Relaxed crystal structures

LiSr2NiO6 (R-3m), relaxed in r2SCAN+U:
{"group": "R-3m", "cell": {"a": 5.306, "c": 14.044}, "sites": [["Li", "3a", 0, 0, 0], ["Sr", "6c", 0, 0, 0.2512], ["Ni", "3b", 0, 0, 0.5], ["O", "18h", 0.1585, 0.8415, 0.5798]]}

Sr2NiScO6 (Fm-3m), relaxed in r2SCAN+U:
{"group": "Fm-3m", "cell": {"a": 7.809}, "sites": [["Sr", "8c", 0.25, 0.25, 0.25], ["Ni", "4a", 0, 0, 0], ["Sc", "4b", 0.5, 0.5, 0.5], ["O", "24e", 0.2372, 0, 0]]}

Sr2NiCoO6 (I4/mmm), relaxed in r2SCAN+U:
{"group": "I4/mmm", "cell": {"a": 5.467, "c": 7.495}, "sites": [["Sr", "4d", 0, 0.5, 0.25], ["Ni", "2a", 0, 0, 0], ["Co", "2b", 0, 0, 0.5], ["O", "4e", 0, 0, 0.259], ["O", "8h", 0.2479, 0.2479, 0]]}
